Relaxed structures from a DFT study of In on Si's site at the Si core of the basal 30° Shockley partial in SiC (P63mc)

They can include metastable forms and reference structures, such as a clean host or a free molecule. Learned potentials proposed many of the starting structures, and made any amorphous part.

The defect in the perfect supercell (C448InSi447, net moment 1 μB), relaxed in r2SCAN:
896
Lattice="18.6574 -20.1532 -1.5388 18.6574 20.1532 1.5388 0 0 12.3107" pbc="T T T"
In 18.641 -20.133 -1.525
Si 17.762 -17.585 0.006
C 17.757 -15.698 0.018
Si 15.985 -15.099 0.003
Si 21.331 -15.097 0.003
C 15.987 -13.213 0
C 21.327 -13.212 0.005
Si 14.212 -12.589 -0.001
Si 19.547 -12.588 0
Si 24.877 -12.594 0.001
C 14.213 -10.696 0
C 19.546 -10.694 0
C 24.877 -10.7 0
Si 10.661 -10.078 0
Si 15.991 -10.073 0
Si 21.324 -10.073 0.001
Si 26.653 -10.078 0
C 10.662 -8.189 0
C 15.992 -8.185 0
C 21.323 -8.185 0
C 26.653 -8.189 0
Si 7.11 -7.561 0.001
Si 12.439 -7.557 0.001
Si 17.769 -7.555 0
Si 23.1 -7.556 0
Si 28.43 -7.559 -0.001
C 7.113 -5.667 0.001
C 12.44 -5.662 0.001
C 17.769 -5.661 0
C 23.099 -5.662 -0.001
C 28.429 -5.664 -0.001
Si 5.336 -5.046 0.001
Si 10.664 -5.04 0.001
Si 15.993 -5.038 0
Si 21.323 -5.038 0
Si 26.652 -5.039 -0.001
Si 31.982 -5.042 -0.001
C 5.339 -3.156 0.002
C 10.665 -3.151 0.001
C 26.651 -3.151 -0.001
C 31.979 -3.153 -0.002
C 15.993 -3.15 0
C 21.322 -3.15 0
Si 3.56 -2.532 0.003
Si 8.889 -2.521 0.002
Si 14.217 -2.519 0.001
Si 19.546 -2.519 0
Si 24.874 -2.519 -0.001
Si 30.202 -2.52 -0.002
C 35.309 -0.711 -0.009
C 3.56 -0.633 0.006
C 8.891 -0.626 0.002
C 14.217 -0.625 0.001
C 19.546 -0.625 0
C 24.873 -0.625 -0.001
C 30.194 -0.626 -0.002
Si 5.339 -0.002 0.005
Si 10.666 -0.001 0.002
Si 15.993 -0.001 0.001
Si 21.322 -0.001 0
Si 26.649 -0.001 -0.001
C 18.657 -18.262 1.536
Si 20.435 -17.63 1.538
C 15.099 -15.736 1.539
C 20.434 -15.732 1.538
Si 18.657 -15.098 1.545
C 13.325 -13.225 1.538
C 18.66 -13.213 1.543
C 23.99 -13.225 1.54
Si 16.88 -12.589 1.539
Si 22.214 -12.588 1.542
C 11.549 -10.7 1.539
C 16.88 -10.695 1.539
C 22.213 -10.695 1.541
Si 13.326 -10.075 1.539
Si 18.658 -10.073 1.539
Si 23.989 -10.075 1.54
C 7.998 -8.191 1.54
C 13.327 -8.187 1.539
C 18.658 -8.185 1.539
C 23.988 -8.187 1.539
C 29.318 -8.191 1.538
Si 9.774 -7.559 1.54
Si 15.104 -7.556 1.539
Si 20.434 -7.555 1.539
Si 25.765 -7.557 1.538
C 9.776 -5.664 1.54
C 15.105 -5.661 1.539
C 20.434 -5.661 1.539
C 25.764 -5.663 1.538
C 31.093 -5.666 1.538
Si 8 -5.042 1.54
Si 13.328 -5.039 1.54
Si 18.658 -5.037 1.539
Si 23.987 -5.039 1.538
Si 29.317 -5.041 1.538
C 8.002 -3.153 1.541
C 13.329 -3.15 1.54
C 23.986 -3.15 1.538
C 29.315 -3.152 1.538
C 18.658 -3.149 1.539
Si 6.226 -2.523 1.542
Si 11.553 -2.52 1.54
Si 16.881 -2.519 1.539
Si 22.21 -2.519 1.538
Si 27.538 -2.52 1.538
Si 32.863 -2.522 1.541
C 6.229 -0.627 1.543
C 11.554 -0.625 1.54
C 16.881 -0.625 1.539
C 22.209 -0.625 1.538
C 27.535 -0.625 1.538
Si 8.004 -0.001 1.541
Si 13.33 -0.001 1.54
Si 18.658 -0.001 1.539
Si 23.986 -0.001 1.538
Si 29.311 -0.001 1.539
Si 34.606 -0.009 1.543
C 2.668 1.89 1.54
C 8 1.888 1.541
C 13.329 1.887 1.54
C 18.658 1.887 1.539
C 23.986 1.887 1.538
C 29.315 1.888 1.538
C 34.648 1.889 1.536
Si 4.445 2.521 1.543
Si 9.776 2.519 1.54
Si 15.105 2.518 1.539
Si 20.434 2.518 1.539
Si 25.763 2.518 1.538
Si 31.092 2.519 1.538
C 4.447 4.417 1.542
C 9.775 4.413 1.54
C 15.104 4.412 1.539
C 20.434 4.412 1.539
C 25.764 4.413 1.538
C 31.094 4.414 1.538
Si 7.998 5.038 1.54
Si 13.328 5.036 1.539
Si 18.658 5.035 1.539
Si 23.988 5.036 1.538
Si 29.317 5.037 1.538
C 7.997 6.926 1.539
C 13.327 6.924 1.539
C 18.657 6.923 1.539
C 23.988 6.924 1.539
C 29.318 6.926 1.539
Si 11.55 7.555 1.539
Si 16.881 7.554 1.539
Si 22.211 7.554 1.539
Si 27.541 7.556 1.539
C 11.549 9.45 1.539
C 16.88 9.448 1.539
C 22.212 9.448 1.539
C 27.542 9.451 1.539
Si 13.326 10.072 1.539
Si 18.658 10.07 1.539
Si 23.99 10.071 1.539
C 13.325 11.96 1.538
C 18.657 11.957 1.539
C 23.991 11.958 1.539
Si 15.101 12.589 1.538
Si 20.434 12.589 1.54
C 15.1 14.481 1.538
C 20.435 14.483 1.54
Si 18.657 15.115 1.539
C 18.654 17.018 1.542
Si 16.836 17.61 1.533
C 32.831 -0.627 1.555
Si 2.701 -0.006 1.575
C 1.014 -0.713 1.732
Si 17.767 -17.629 3.075
C 17.768 -15.734 3.079
Si 15.99 -15.113 3.077
Si 21.323 -15.112 3.078
C 15.992 -13.224 3.077
C 21.324 -13.223 3.079
Si 14.215 -12.594 3.077
Si 19.548 -12.588 3.079
Si 24.878 -12.595 3.079
C 14.215 -10.699 3.077
C 19.547 -10.694 3.079
C 24.877 -10.7 3.078
Si 10.662 -10.078 3.078
Si 15.992 -10.074 3.078
Si 21.324 -10.072 3.079
Si 26.654 -10.078 3.078
C 10.662 -8.189 3.078
C 15.992 -8.186 3.078
C 21.323 -8.185 3.078
C 26.653 -8.189 3.077
Si 7.11 -7.561 3.079
Si 12.439 -7.557 3.078
Si 17.769 -7.555 3.078
Si 23.1 -7.556 3.077
Si 28.429 -7.559 3.077
C 7.112 -5.667 3.079
C 12.44 -5.663 3.079
C 17.769 -5.661 3.078
C 23.099 -5.662 3.077
C 28.428 -5.664 3.077
Si 5.336 -5.044 3.079
Si 10.664 -5.04 3.079
Si 15.993 -5.038 3.078
Si 21.323 -5.038 3.077
Si 26.652 -5.04 3.077
Si 31.98 -5.044 3.078
C 5.341 -3.156 3.081
C 10.665 -3.151 3.079
C 26.65 -3.151 3.077
C 31.976 -3.156 3.079
C 15.993 -3.15 3.078
C 21.322 -3.15 3.077
Si 3.567 -2.524 3.082
Si 8.89 -2.521 3.08
Si 14.217 -2.519 3.078
Si 19.546 -2.519 3.077
Si 24.874 -2.519 3.077
Si 30.2 -2.521 3.078
C 3.6 -0.627 3.104
C 8.891 -0.626 3.08
C 14.218 -0.625 3.078
C 19.545 -0.624 3.078
C 24.873 -0.625 3.077
C 30.19 -0.626 3.082
C 35.535 -0.631 3.073
Si 0.003 -0.003 3.106
Si 5.357 0 3.091
Si 10.666 -0.001 3.079
Si 15.994 -0.001 3.078
Si 21.322 -0.001 3.077
Si 26.649 -0.001 3.077
Si 31.962 0 3.086
C 5.339 1.889 3.081
C 10.665 1.887 3.079
C 15.993 1.887 3.078
C 21.322 1.887 3.077
C 26.65 1.888 3.077
C 31.978 1.889 3.079
Si 7.113 2.521 3.08
Si 12.441 2.518 3.078
Si 17.77 2.518 3.078
Si 23.098 2.518 3.077
Si 28.427 2.519 3.077
Si 33.757 2.521 3.074
C 7.112 4.415 3.08
C 12.44 4.412 3.078
C 17.769 4.412 3.078
C 23.099 4.412 3.077
C 28.429 4.414 3.077
Si 5.334 5.039 3.08
Si 10.663 5.037 3.078
Si 15.993 5.035 3.078
Si 21.323 5.035 3.077
Si 26.652 5.037 3.077
Si 31.981 5.039 3.077
C 10.662 6.925 3.078
C 15.992 6.923 3.078
C 21.323 6.924 3.078
C 26.653 6.925 3.078
Si 8.885 7.557 3.078
Si 14.215 7.554 3.078
Si 19.546 7.554 3.078
Si 24.877 7.555 3.078
Si 30.206 7.558 3.078
C 14.215 9.449 3.078
C 19.546 9.448 3.078
C 24.877 9.449 3.078
C 8.884 9.451 3.078
Si 10.661 10.074 3.078
Si 15.992 10.071 3.078
Si 21.324 10.071 3.078
Si 26.654 10.074 3.078
C 15.991 11.959 3.078
C 21.324 11.959 3.078
Si 12.437 12.592 3.077
Si 17.769 12.589 3.077
Si 23.104 12.588 3.078
C 17.767 14.483 3.078
C 23.108 14.479 3.079
Si 15.986 15.1 3.081
Si 21.332 15.098 3.079
C 15.979 16.978 3.088
C 21.343 16.976 3.082
Si 19.573 17.606 3.11
C 18.654 -18.262 4.617
Si 20.434 -17.633 4.618
C 15.101 -15.738 4.616
C 20.434 -15.738 4.618
Si 18.657 -15.111 4.616
C 13.326 -13.225 4.616
C 18.659 -13.222 4.616
C 23.99 -13.226 4.617
Si 16.881 -12.593 4.616
Si 22.213 -12.593 4.617
C 11.55 -10.701 4.617
C 16.881 -10.698 4.616
C 22.212 -10.698 4.617
Si 13.327 -10.076 4.617
Si 18.658 -10.072 4.617
Si 23.989 -10.076 4.617
C 7.998 -8.191 4.617
C 13.327 -8.188 4.617
C 18.657 -8.184 4.617
C 23.988 -8.187 4.616
C 29.317 -8.191 4.616
Si 9.774 -7.559 4.617
Si 15.104 -7.556 4.617
Si 20.434 -7.554 4.616
Si 25.764 -7.558 4.616
C 9.776 -5.664 4.618
C 15.105 -5.662 4.617
C 20.434 -5.66 4.616
C 25.763 -5.663 4.615
C 31.091 -5.667 4.616
Si 8 -5.041 4.618
Si 13.329 -5.039 4.617
Si 18.658 -5.037 4.616
Si 23.987 -5.039 4.616
Si 29.315 -5.042 4.616
C 8.003 -3.153 4.619
C 13.329 -3.15 4.617
C 23.986 -3.15 4.615
C 29.313 -3.153 4.616
C 18.658 -3.149 4.617
Si 6.228 -2.522 4.62
Si 11.554 -2.52 4.617
Si 16.881 -2.519 4.617
Si 22.21 -2.519 4.616
Si 27.537 -2.52 4.616
Si 32.867 -2.522 4.615
C 0.893 -0.63 4.645
C 6.239 -0.627 4.627
C 11.555 -0.625 4.618
C 16.881 -0.625 4.617
C 22.209 -0.625 4.616
C 27.533 -0.626 4.617
C 32.865 -0.626 4.615
Si 2.674 -0.001 4.622
Si 8.009 -0.001 4.622
Si 13.33 -0.001 4.617
Si 18.658 -0.001 4.617
Si 23.985 -0.001 4.615
Si 29.308 -0.001 4.618
Si 34.643 -0.002 4.612
C 2.667 1.888 4.618
C 8.002 1.888 4.619
C 13.329 1.887 4.617
C 18.658 1.887 4.617
C 23.986 1.887 4.616
C 29.314 1.888 4.616
C 34.647 1.888 4.614
Si 4.445 2.519 4.618
Si 9.777 2.519 4.618
Si 15.105 2.518 4.617
Si 20.434 2.518 4.616
Si 25.762 2.519 4.615
Si 31.091 2.521 4.616
C 4.443 4.415 4.618
C 9.776 4.413 4.618
C 15.105 4.412 4.617
C 20.434 4.412 4.616
C 25.764 4.413 4.616
C 31.092 4.415 4.616
Si 7.999 5.038 4.618
Si 13.328 5.036 4.617
Si 18.658 5.035 4.616
Si 23.987 5.036 4.616
Si 29.316 5.038 4.616
C 7.998 6.926 4.617
C 13.327 6.924 4.617
C 18.658 6.923 4.616
C 23.988 6.924 4.616
C 29.317 6.927 4.616
Si 11.55 7.555 4.617
Si 16.881 7.554 4.616
Si 22.211 7.554 4.616
Si 27.541 7.557 4.616
C 11.549 9.45 4.616
C 16.881 9.447 4.616
C 22.212 9.448 4.617
C 27.542 9.451 4.617
Si 13.326 10.072 4.616
Si 18.658 10.071 4.616
Si 23.989 10.072 4.617
C 13.324 11.959 4.616
C 18.657 11.959 4.617
C 23.99 11.96 4.618
Si 15.101 12.587 4.618
Si 20.435 12.589 4.618
C 15.098 14.479 4.62
C 20.436 14.481 4.618
Si 18.654 15.098 4.621
C 18.651 16.978 4.629
Si 16.878 17.624 4.613
Si 17.765 -17.628 6.156
C 17.767 -15.734 6.153
Si 15.989 -15.112 6.155
Si 21.323 -15.112 6.157
C 15.991 -13.223 6.155
C 21.324 -13.223 6.155
Si 14.214 -12.594 6.155
Si 19.548 -12.588 6.153
Si 24.878 -12.595 6.155
C 14.215 -10.699 6.155
C 19.547 -10.694 6.154
C 24.877 -10.7 6.155
Si 10.662 -10.078 6.155
Si 15.992 -10.074 6.155
Si 21.324 -10.072 6.154
Si 26.654 -10.078 6.155
C 10.662 -8.189 6.156
C 15.992 -8.186 6.155
C 21.323 -8.185 6.155
C 26.653 -8.189 6.155
Si 7.109 -7.56 6.156
Si 12.439 -7.557 6.155
Si 17.769 -7.555 6.155
Si 23.1 -7.556 6.155
Si 28.429 -7.56 6.155
C 7.11 -5.665 6.156
C 12.441 -5.663 6.156
C 17.769 -5.661 6.155
C 23.099 -5.662 6.155
C 28.427 -5.665 6.154
Si 5.333 -5.042 6.156
Si 10.664 -5.04 6.156
Si 15.993 -5.038 6.155
Si 21.323 -5.038 6.155
Si 26.651 -5.04 6.154
Si 31.98 -5.043 6.154
C 5.335 -3.153 6.157
C 10.666 -3.152 6.157
C 26.649 -3.152 6.154
C 31.979 -3.154 6.153
C 15.993 -3.15 6.156
C 21.322 -3.15 6.155
Si 3.558 -2.522 6.157
Si 8.891 -2.521 6.157
Si 14.217 -2.519 6.156
Si 19.546 -2.519 6.155
Si 24.873 -2.519 6.154
Si 30.202 -2.521 6.153
C 3.563 -0.627 6.16
C 8.897 -0.626 6.158
C 14.218 -0.625 6.156
C 19.545 -0.624 6.155
C 24.871 -0.625 6.154
C 30.2 -0.626 6.153
C 35.531 -0.627 6.154
Si 5.341 -0.001 6.159
Si 10.67 -0.001 6.157
Si 15.994 -0.001 6.156
Si 21.322 -0.001 6.155
Si 26.646 -0.001 6.154
Si 31.977 -0.001 6.153
Si 37.303 0.006 6.156
C 5.334 1.888 6.158
C 10.666 1.887 6.157
C 15.993 1.887 6.156
C 21.322 1.887 6.155
C 26.649 1.888 6.154
C 31.98 1.888 6.153
Si 7.112 2.519 6.157
Si 12.442 2.518 6.156
Si 17.77 2.518 6.155
Si 23.098 2.518 6.155
Si 28.426 2.52 6.154
Si 33.758 2.52 6.154
C 7.109 4.414 6.156
C 12.44 4.412 6.156
C 17.77 4.412 6.155
C 23.099 4.412 6.155
C 28.427 4.414 6.154
Si 5.332 5.038 6.156
Si 10.664 5.037 6.156
Si 15.993 5.035 6.155
Si 21.323 5.035 6.155
Si 26.651 5.037 6.155
Si 31.982 5.039 6.154
C 10.662 6.925 6.156
C 15.992 6.923 6.155
C 21.323 6.924 6.155
C 26.653 6.925 6.155
Si 8.886 7.557 6.156
Si 14.215 7.554 6.155
Si 19.546 7.554 6.155
Si 24.876 7.555 6.155
Si 30.207 7.558 6.155
C 14.214 9.448 6.155
C 19.547 9.448 6.155
C 24.877 9.449 6.156
C 8.885 9.451 6.155
Si 10.661 10.074 6.155
Si 15.992 10.07 6.155
Si 21.324 10.071 6.156
Si 26.654 10.074 6.156
C 15.991 11.957 6.156
C 21.324 11.959 6.156
Si 12.436 12.592 6.155
Si 17.767 12.586 6.157
Si 23.101 12.592 6.156
C 17.765 14.478 6.158
C 23.102 14.487 6.156
Si 15.989 15.107 6.155
Si 21.324 15.11 6.156
C 15.988 16.997 6.155
C 21.325 17 6.157
Si 19.546 17.627 6.159
C 18.654 -18.259 7.697
Si 20.433 -17.629 7.698
C 15.098 -15.736 7.692
C 20.433 -15.732 7.698
Si 18.655 -15.097 7.688
C 13.325 -13.224 7.694
C 18.66 -13.212 7.69
C 23.99 -13.225 7.694
Si 16.88 -12.589 7.693
Si 22.213 -12.588 7.692
C 11.549 -10.7 7.694
C 16.88 -10.695 7.694
C 22.213 -10.695 7.692
Si 13.326 -10.075 7.694
Si 18.658 -10.073 7.694
Si 23.989 -10.075 7.694
C 7.998 -8.191 7.694
C 13.327 -8.187 7.694
C 18.657 -8.185 7.694
C 23.988 -8.187 7.694
C 29.317 -8.191 7.694
Si 9.774 -7.559 7.694
Si 15.104 -7.556 7.694
Si 20.434 -7.555 7.694
Si 25.765 -7.557 7.694
C 9.776 -5.664 7.695
C 15.105 -5.661 7.694
C 20.434 -5.661 7.694
C 25.764 -5.663 7.694
C 31.091 -5.668 7.692
Si 8 -5.041 7.695
Si 13.329 -5.039 7.695
Si 18.658 -5.037 7.694
Si 23.987 -5.039 7.694
Si 29.315 -5.042 7.692
C 8.002 -3.153 7.695
C 13.33 -3.15 7.695
C 23.986 -3.15 7.694
C 29.313 -3.153 7.691
C 18.658 -3.149 7.694
Si 6.227 -2.522 7.695
Si 11.554 -2.52 7.695
Si 16.881 -2.519 7.694
Si 22.21 -2.519 7.694
Si 27.537 -2.52 7.692
Si 32.866 -2.523 7.691
C 0.891 -0.631 7.672
C 6.235 -0.627 7.693
C 11.555 -0.625 7.697
C 16.881 -0.625 7.695
C 22.209 -0.625 7.694
C 27.532 -0.626 7.691
C 32.863 -0.627 7.69
Si 2.671 0 7.696
Si 8.008 -0.001 7.695
Si 13.331 -0.001 7.696
Si 18.658 -0.001 7.694
Si 23.985 -0.001 7.694
Si 29.307 -0.001 7.689
Si 34.639 -0.002 7.694
C 2.666 1.889 7.697
C 8.001 1.888 7.696
C 13.329 1.887 7.695
C 18.658 1.887 7.694
C 23.986 1.887 7.694
C 29.313 1.888 7.691
C 34.646 1.888 7.694
Si 4.445 2.519 7.696
Si 9.777 2.519 7.695
Si 15.105 2.518 7.695
Si 20.434 2.518 7.694
Si 25.763 2.519 7.693
Si 31.091 2.521 7.691
C 4.443 4.415 7.696
C 9.775 4.413 7.695
C 15.105 4.412 7.694
C 20.434 4.412 7.694
C 25.764 4.413 7.694
C 31.092 4.416 7.692
Si 7.999 5.038 7.694
Si 13.328 5.036 7.695
Si 18.658 5.035 7.694
Si 23.987 5.036 7.694
Si 29.316 5.038 7.693
C 7.997 6.926 7.694
C 13.327 6.924 7.694
C 18.658 6.923 7.694
C 23.988 6.924 7.694
C 29.317 6.927 7.694
Si 11.55 7.555 7.695
Si 16.881 7.553 7.694
Si 22.211 7.554 7.694
Si 27.541 7.557 7.694
C 11.549 9.45 7.694
C 16.881 9.447 7.694
C 22.212 9.448 7.694
C 27.542 9.451 7.694
Si 13.326 10.072 7.694
Si 18.658 10.069 7.694
Si 23.989 10.073 7.694
C 13.325 11.96 7.694
C 18.658 11.957 7.694
C 23.989 11.962 7.695
Si 15.102 12.589 7.693
Si 20.435 12.59 7.695
C 15.099 14.484 7.693
C 20.434 14.486 7.695
Si 18.655 15.105 7.694
C 18.654 16.994 7.694
Si 16.877 17.629 7.692
Si 17.759 -17.583 9.228
C 17.756 -15.696 9.214
Si 15.984 -15.098 9.228
Si 21.33 -15.097 9.232
C 15.986 -13.213 9.232
C 21.327 -13.212 9.229
Si 14.211 -12.589 9.233
Si 19.547 -12.587 9.232
Si 24.877 -12.595 9.233
C 14.213 -10.695 9.233
C 19.546 -10.694 9.233
C 24.877 -10.7 9.233
Si 10.661 -10.078 9.233
Si 15.991 -10.073 9.233
Si 21.324 -10.073 9.232
Si 26.653 -10.078 9.233
C 10.662 -8.189 9.233
C 15.992 -8.185 9.233
C 21.323 -8.185 9.233
C 26.653 -8.189 9.233
Si 7.11 -7.561 9.233
Si 12.439 -7.557 9.233
Si 17.769 -7.555 9.233
Si 23.1 -7.556 9.233
Si 28.429 -7.559 9.232
C 7.112 -5.666 9.233
C 12.44 -5.662 9.233
C 17.77 -5.661 9.233
C 23.099 -5.662 9.232
C 28.428 -5.664 9.232
Si 5.335 -5.045 9.234
Si 10.664 -5.04 9.234
Si 15.993 -5.038 9.233
Si 21.323 -5.038 9.233
Si 26.652 -5.04 9.232
Si 31.98 -5.044 9.23
C 5.339 -3.156 9.233
C 10.665 -3.151 9.234
C 26.65 -3.151 9.232
C 31.975 -3.156 9.227
C 15.993 -3.15 9.233
C 21.322 -3.15 9.233
Si 3.564 -2.526 9.232
Si 8.889 -2.521 9.234
Si 14.217 -2.519 9.234
Si 19.546 -2.519 9.233
Si 24.874 -2.519 9.232
Si 30.199 -2.521 9.229
C 3.59 -0.629 9.217
C 8.891 -0.626 9.235
C 14.218 -0.625 9.234
C 19.545 -0.625 9.233
C 24.872 -0.625 9.232
C 30.187 -0.626 9.224
C 35.529 -0.633 9.233
Si 5.355 0.001 9.231
Si 10.667 -0.001 9.235
Si 15.994 -0.001 9.234
Si 21.322 -0.001 9.233
Si 26.648 -0.001 9.231
Si 31.958 -0.001 9.22
Si 37.303 0.004 9.206
C 5.337 1.889 9.234
C 10.665 1.887 9.234
C 15.993 1.887 9.233
C 21.322 1.887 9.233
C 26.65 1.887 9.232
C 31.976 1.889 9.228
Si 7.113 2.521 9.234
Si 12.441 2.518 9.234
Si 17.77 2.518 9.233
Si 23.099 2.518 9.233
Si 28.427 2.519 9.232
Si 33.755 2.521 9.234
C 7.111 4.415 9.233
C 12.44 4.412 9.234
C 17.769 4.412 9.233
C 23.099 4.412 9.233
C 28.429 4.414 9.232
Si 5.334 5.04 9.233
Si 10.663 5.037 9.234
Si 15.993 5.035 9.233
Si 21.323 5.035 9.233
Si 26.652 5.037 9.232
Si 31.98 5.039 9.231
C 10.662 6.925 9.233
C 15.992 6.923 9.233
C 21.323 6.923 9.233
C 26.653 6.925 9.233
Si 8.885 7.557 9.233
Si 14.215 7.554 9.233
Si 19.546 7.554 9.233
Si 24.876 7.555 9.233
Si 30.206 7.558 9.232
C 14.214 9.448 9.233
C 19.547 9.448 9.233
C 24.877 9.45 9.233
C 8.884 9.451 9.233
Si 10.661 10.074 9.233
Si 15.991 10.069 9.232
Si 21.323 10.071 9.233
Si 26.654 10.074 9.233
C 15.99 11.956 9.231
C 21.324 11.96 9.233
Si 12.436 12.591 9.232
Si 17.767 12.586 9.232
Si 23.101 12.592 9.233
C 17.764 14.477 9.229
C 23.101 14.487 9.234
Si 15.988 15.107 9.23
Si 21.323 15.109 9.234
C 15.986 16.996 9.229
C 21.324 17 9.235
Si 19.545 17.625 9.23
C 1.013 -0.716 10.565
C 32.825 -0.627 10.746
C 18.661 -18.022 10.768
Si 20.445 -17.583 10.776
C 15.104 -15.732 10.771
C 20.459 -15.696 10.773
Si 18.658 -15.109 10.771
C 13.324 -13.224 10.771
C 18.658 -13.216 10.772
C 23.989 -13.224 10.773
Si 16.88 -12.588 10.771
Si 22.213 -12.589 10.772
C 11.549 -10.7 10.772
C 16.88 -10.694 10.772
C 22.212 -10.695 10.772
Si 13.325 -10.074 10.772
Si 18.658 -10.072 10.772
Si 23.989 -10.075 10.772
C 7.998 -8.191 10.772
C 13.327 -8.186 10.772
C 18.658 -8.184 10.772
C 23.988 -8.187 10.772
C 29.318 -8.191 10.771
Si 9.775 -7.559 10.772
Si 15.104 -7.555 10.772
Si 20.435 -7.555 10.772
Si 25.765 -7.557 10.771
C 9.776 -5.664 10.772
C 15.105 -5.661 10.772
C 20.434 -5.661 10.772
C 25.764 -5.663 10.771
C 31.093 -5.666 10.77
Si 8 -5.042 10.773
Si 13.328 -5.039 10.772
Si 18.658 -5.038 10.772
Si 23.987 -5.039 10.771
Si 29.317 -5.041 10.77
C 8.002 -3.153 10.773
C 13.329 -3.15 10.773
C 23.986 -3.15 10.771
C 29.314 -3.152 10.77
C 18.658 -3.149 10.772
Si 6.226 -2.523 10.774
Si 11.553 -2.52 10.773
Si 16.881 -2.519 10.772
Si 22.21 -2.519 10.771
Si 27.538 -2.52 10.771
Si 32.861 -2.522 10.763
C 6.228 -0.627 10.775
C 11.554 -0.625 10.773
C 16.881 -0.625 10.772
C 22.209 -0.625 10.771
C 27.535 -0.626 10.77
Si 2.703 0.001 10.759
Si 8.004 -0.001 10.775
Si 13.33 -0.001 10.773
Si 18.658 -0.001 10.772
Si 23.986 -0.001 10.771
Si 29.31 -0.002 10.769
Si 34.597 -0.009 10.764
C 2.667 1.893 10.775
C 8 1.888 10.774
C 13.329 1.887 10.773
C 18.658 1.887 10.772
C 23.986 1.887 10.771
C 29.315 1.887 10.77
C 34.646 1.889 10.771
Si 4.446 2.523 10.774
Si 9.776 2.519 10.773
Si 15.105 2.518 10.772
Si 20.434 2.518 10.772
Si 25.763 2.518 10.771
Si 31.092 2.519 10.77
C 4.447 4.418 10.771
C 9.775 4.413 10.773
C 15.104 4.412 10.772
C 20.434 4.412 10.772
C 25.764 4.413 10.771
C 31.094 4.415 10.771
Si 7.998 5.038 10.773
Si 13.328 5.036 10.772
Si 18.658 5.035 10.772
Si 23.988 5.036 10.771
Si 29.317 5.037 10.771
C 7.997 6.926 10.772
C 13.327 6.924 10.772
C 18.658 6.923 10.772
C 23.988 6.924 10.771
C 29.318 6.926 10.771
Si 11.55 7.555 10.772
Si 16.881 7.554 10.772
Si 22.211 7.554 10.772
Si 27.541 7.556 10.771
C 11.549 9.449 10.772
C 16.88 9.447 10.772
C 22.212 9.449 10.772
C 27.542 9.451 10.772
Si 13.325 10.072 10.772
Si 18.657 10.071 10.772
Si 23.989 10.072 10.771
C 13.324 11.959 10.771
C 18.657 11.959 10.772
C 23.99 11.96 10.771
Si 15.101 12.587 10.769
Si 20.435 12.588 10.771
C 15.098 14.478 10.766
C 20.435 14.481 10.772
Si 18.652 15.095 10.767
C 18.649 16.976 10.759
Si 16.875 17.621 10.771
Si 31.969 -0.003 12.308
C 5.334 1.888 12.313
C 10.665 1.887 12.312
C 15.993 1.887 12.311
C 21.322 1.887 12.31
C 26.651 1.887 12.31
C 31.98 1.888 12.309
Si 7.111 2.519 12.313
Si 12.441 2.518 12.312
Si 17.77 2.518 12.311
Si 23.099 2.518 12.31
Si 28.428 2.518 12.309
Si 33.758 2.523 12.309
C 7.11 4.414 12.312
C 12.44 4.412 12.311
C 17.769 4.412 12.311
C 23.099 4.412 12.31
C 28.429 4.413 12.31
Si 5.333 5.04 12.312
Si 10.663 5.037 12.311
Si 15.993 5.035 12.311
Si 21.323 5.035 12.31
Si 26.653 5.037 12.31
Si 31.983 5.04 12.31
C 10.662 6.925 12.311
C 15.992 6.923 12.311
C 21.323 6.923 12.31
C 26.653 6.925 12.31
Si 8.885 7.557 12.311
Si 14.215 7.554 12.311
Si 19.546 7.554 12.311
Si 24.877 7.555 12.31
Si 30.206 7.558 12.31
C 14.215 9.448 12.31
C 19.546 9.448 12.311
C 24.877 9.449 12.31
C 8.884 9.451 12.311
Si 10.661 10.074 12.311
Si 15.992 10.071 12.31
Si 21.323 10.071 12.311
Si 26.654 10.074 12.311
C 15.991 11.959 12.31
C 21.324 11.959 12.311
Si 12.437 12.592 12.31
Si 17.768 12.589 12.312
Si 23.103 12.587 12.311
C 17.767 14.483 12.311
C 23.107 14.479 12.312
Si 15.985 15.099 12.304
Si 21.331 15.096 12.312
C 15.977 16.976 12.296
C 21.342 16.977 12.311
Si 19.567 17.597 12.279
